Relaxed structures: F-43m ZnS(110) on P-31m BaSb2O6(10-12)

3 cells of ZnS(110) on 1 of BaSb2O6(10-12), with [001] along [1-210]; the film is strained by −1.1% and −4.7% in the plane and +2.0% along its normal. The learned potential PET-MAD placed the film on the substrate, for up to three pairs of terminations. DFT then relaxed up to 6 Å on each side of the interface, with the rest of the substrate held and the rest of the film rigid, and the same atoms of each slab alone.

The interface (8 Ba, 48 O, 30 S, 16 Sb and 30 Zn atoms), relaxed in r2SCAN+rVV10:
132
Lattice="5.3134 0 0 0 10.8561 0 0 0 51.84" pbc="T T F"
O 3.589 7.866 6.727
O 2.026 0.107 6.961
Sb 2.525 9.164 7.511
O 4.271 1.929 7.755
Ba 2.63 5.605 8.006
O 1.647 2.902 8.324
O 1.196 8.096 8.277
Sb 2.659 1.177 8.589
O 3.315 10.125 9.02
O 4.701 4.423 9.283
Sb 5.296 2.485 9.361
O 1.019 0.794 9.663
O 3.656 1.75 10.247
O 1.655 5.806 10.316
Ba 0.086 9.241 10.366
O 4.281 6.736 10.845
Sb 5.306 5.031 11.107
O 0.608 3.155 11.17
O 2.041 8.22 11.818
Sb 2.66 6.333 11.954
O 3.678 4.64 12.202
O 4.292 9.729 12.743
Ba 2.657 2.208 12.755
O 1.021 5.542 12.767
O 1.636 10.632 13.308
Sb 2.657 8.936 13.569
O 3.271 7.041 13.705
O 4.699 1.275 14.246
Sb 0 10.236 14.382
O 1.021 8.541 14.643
O 1.636 2.774 15.184
Ba 0 6.109 15.196
O 3.678 9.443 15.208
O 4.292 3.677 15.749
Sb 0 1.981 16.009
O 0.615 0.086 16.146
O 2.042 5.176 16.686
Sb 2.657 3.281 16.823
O 3.678 1.585 17.084
O 1.021 2.488 17.648
O 4.292 6.675 17.625
Ba 2.657 10.01 17.637
O 1.636 7.578 18.189
Sb 2.657 5.882 18.45
O 3.271 3.987 18.587
O 4.699 9.077 19.127
Sb 0 7.182 19.264
O 1.021 5.486 19.525
Ba 0 3.054 20.077
O 3.678 6.389 20.089
O 1.636 10.576 20.065
O 4.291 0.618 20.638
Sb 5.311 9.786 20.88
O 0.609 7.9 21.018
O 2.055 2.096 21.605
Sb 2.66 0.218 21.714
O 3.689 9.39 21.975
O 4.375 3.513 22.465
Ba 2.559 6.981 22.531
O 1.026 10.262 22.539
O 1.695 4.498 23.032
Sb 2.72 2.821 23.347
O 3.286 0.899 23.507
O 4.83 6.015 23.781
Sb 0.067 4.122 24.092
O 1.065 2.435 24.436
O 3.705 3.515 24.898
Ba 5.26 10.731 24.922
O 3.22 7.836 24.965
Sb 4.659 6.749 25.604
O 0.535 8.194 25.822
O 0.546 5.064 25.874
Zn 2.207 8.226 26.731
Zn 1.691 4.487 27.412
S 3.218 10.136 27.365
S 3.168 2.782 27.512
S 3.259 6.325 27.577
Zn 2.056 1.008 28.171
S 0.624 8.23 29.295
S 0.526 4.612 29.432
Zn 4.391 9.878 29.395
Zn 4.33 2.891 29.465
S 0.342 0.976 29.562
Zn 4.542 6.488 29.585
Zn 1.677 8.244 31.333
Zn 1.735 0.963 31.421
S 3.118 2.793 31.424
Zn 1.748 4.612 31.395
S 3.133 6.438 31.393
S 3.143 10.015 31.366
S 0.474 0.989 33.327
Zn 4.391 2.798 33.328
S 0.474 4.608 33.327
Zn 4.391 6.417 33.328
S 0.474 8.226 33.327
Zn 4.391 10.036 33.328
Zn 1.734 0.989 35.263
S 3.13 2.798 35.263
Zn 1.734 4.608 35.263
S 3.13 6.417 35.263
Zn 1.734 8.226 35.263
S 3.13 10.036 35.263
S 0.474 0.989 37.199
Zn 4.391 2.798 37.199
S 0.474 4.608 37.199
Zn 4.391 6.417 37.199
S 0.474 8.226 37.199
Zn 4.391 10.036 37.199
Zn 1.734 0.989 39.135
S 3.13 2.798 39.135
Zn 1.734 4.608 39.135
S 3.13 6.417 39.135
Zn 1.734 8.226 39.135
S 3.13 10.036 39.135
Zn 4.406 2.804 41.036
Zn 4.406 6.423 41.036
Zn 4.406 10.041 41.036
S 0.496 0.995 41.095
S 0.496 4.613 41.095
S 0.496 8.232 41.095
S 3.122 2.807 42.962
S 3.122 6.426 42.962
S 3.122 10.045 42.962
Zn 1.715 0.998 43.103
Zn 1.715 4.617 43.103
Zn 1.715 8.235 43.103
Zn 4.77 2.809 44.489
Zn 4.77 6.427 44.489
Zn 4.77 10.046 44.489
S 0.582 0.998 45.099
S 0.582 4.617 45.099
S 0.582 8.236 45.099

The strained slab of F-43m ZnS(110) alone (30 S and 30 Zn atoms), relaxed in r2SCAN+rVV10:
60
Lattice="5.3134 0 0 0 10.8561 0 0 0 32" pbc="T T F"
S 3.255 2.807 7.118
S 3.255 6.425 7.118
S 3.255 10.044 7.118
Zn 2.119 0.997 7.727
Zn 2.119 4.616 7.727
Zn 2.119 8.235 7.727
Zn 4.381 2.805 9.124
Zn 4.381 6.424 9.124
Zn 4.381 10.043 9.124
S 0.478 0.996 9.264
S 0.478 4.614 9.264
S 0.478 8.233 9.264
S 3.167 2.802 11.137
S 3.167 6.421 11.137
S 3.167 10.039 11.137
Zn 1.76 0.993 11.192
Zn 1.76 4.611 11.192
Zn 1.76 8.23 11.192
S 0.484 0.988 13.098
Zn 4.401 2.797 13.098
S 0.484 4.607 13.098
Zn 4.401 6.416 13.098
S 0.484 8.225 13.098
Zn 4.401 10.035 13.098
Zn 1.744 0.988 15.034
S 3.14 2.797 15.034
Zn 1.744 4.607 15.034
S 3.14 6.416 15.034
Zn 1.744 8.225 15.034
S 3.14 10.035 15.034
S 0.484 0.988 16.97
Zn 4.401 2.797 16.97
S 0.484 4.607 16.97
Zn 4.401 6.416 16.97
S 0.484 8.225 16.97
Zn 4.401 10.035 16.97
Zn 1.744 0.988 18.906
S 3.14 2.797 18.906
Zn 1.744 4.607 18.906
S 3.14 6.416 18.906
Zn 1.744 8.225 18.906
S 3.14 10.035 18.906
Zn 4.415 2.803 20.807
Zn 4.415 6.422 20.807
Zn 4.415 10.041 20.807
S 0.506 0.994 20.866
S 0.506 4.612 20.866
S 0.506 8.231 20.866
S 3.132 2.807 22.733
S 3.132 6.425 22.733
S 3.132 10.044 22.733
Zn 1.725 0.997 22.873
Zn 1.725 4.616 22.873
Zn 1.725 8.234 22.873
Zn 4.78 2.808 24.26
Zn 4.78 6.426 24.26
Zn 4.78 10.045 24.26
S 0.592 0.998 24.87
S 0.592 4.616 24.87
S 0.592 8.235 24.87
